Relaxed structures: Fm-3m RbF(100) on P-4m2 AlGaAs2(001) [zincblende (100)]

2 cells of RbF(100) on 2 of AlGaAs2(001), with [010] along [110]; the film is strained by +1.1% and +1.1% in the plane and −0.2% along its normal. The learned potential PET-MAD placed the film on the substrate, for up to three pairs of terminations. DFT then relaxed up to 6 Å on each side of the interface, with the rest of the substrate held and the rest of the film rigid, and the same atoms of each slab alone.

The interface (8 Al, 16 As, 14 F, 8 Ga and 14 Rb atoms), relaxed in r2SCAN+rVV10:
60
Lattice="3.9959 3.9959 0 -3.9959 3.9959 0 0 0 53.76" pbc="T T F"
Ga 0 0 6.916
As -0.003 2.283 6.965
As 0 5.709 6.968
Al -1.999 5.991 8.46
Al 1.997 5.99 8.462
As -2.003 3.994 9.898
As 2.004 3.992 9.897
Ga 0 0 11.311
Ga 0 3.996 11.311
As 0 1.998 12.732
As 0 5.994 12.732
Al -1.998 1.998 14.147
Al 1.998 1.998 14.147
As -1.998 3.996 15.562
As 1.998 3.996 15.562
Ga 0 0 16.983
Ga 0 3.996 16.983
As 0 1.998 18.404
As 0 5.994 18.404
Al -1.998 1.998 19.819
Al 1.998 1.998 19.819
As -1.998 3.996 21.233
As 1.998 3.996 21.233
Ga 0 3.993 22.645
Ga 0 7.989 22.654
As 0.001 2.001 24.067
As 0.001 5.984 24.066
Al -1.996 5.987 25.483
Al 1.999 5.988 25.483
As -2.263 3.99 26.971
As 2.268 3.99 26.97
Ga 0.003 3.986 27.508
F 0.005 3.978 29.539
Rb -1.992 5.977 29.98
Rb 2.006 5.976 29.98
F 0.007 7.973 30.38
Rb 0.017 3.965 32.848
F -1.98 5.962 32.863
F 2.013 5.964 32.863
Rb 0.016 7.962 32.949
F 0.021 3.962 35.669
Rb -1.977 5.96 35.669
Rb 2.019 5.96 35.669
F 0.021 7.958 35.669
Rb 0.021 3.962 38.457
F -1.977 5.96 38.457
F 2.019 5.96 38.457
Rb 0.021 7.958 38.457
F 0.021 3.962 41.246
Rb -1.977 5.96 41.246
Rb 2.019 5.96 41.246
F 0.021 7.958 41.246
Rb -3.965 3.97 44.032
Rb 0.031 3.97 44.032
F -1.978 5.963 44.062
F 2.018 5.963 44.062
F 0.021 3.961 46.775
Rb -1.976 5.96 46.826
Rb 2.019 5.96 46.826
F 0.021 7.957 46.775

The strained slab of Fm-3m RbF(100) alone (14 F and 14 Rb atoms), relaxed in r2SCAN+rVV10:
28
Lattice="3.9959 3.9959 0 -3.9959 3.9959 0 0 0 30.24" pbc="T T F"
Rb -1.961 5.94 6.75
Rb 2.035 5.94 6.75
F 0.037 3.942 6.802
F 0.037 7.938 6.802
Rb 0.038 3.942 9.55
F -1.961 5.941 9.52
F 2.035 5.941 9.52
Rb 0.038 7.938 9.55
F 0.038 3.941 12.333
Rb -1.96 5.939 12.333
Rb 2.036 5.939 12.333
F 0.038 7.937 12.333
Rb 0.038 3.941 15.122
F -1.96 5.939 15.122
F 2.036 5.939 15.122
Rb 0.038 7.937 15.122
F 0.038 3.941 17.91
Rb -1.96 5.939 17.91
Rb 2.036 5.939 17.91
F 0.038 7.937 17.91
Rb -3.948 3.95 20.696
Rb 0.048 3.95 20.696
F -1.961 5.942 20.726
F 2.035 5.942 20.726
F 0.038 3.94 23.439
F 0.038 7.936 23.439
Rb -1.96 5.94 23.49
Rb 2.036 5.94 23.49
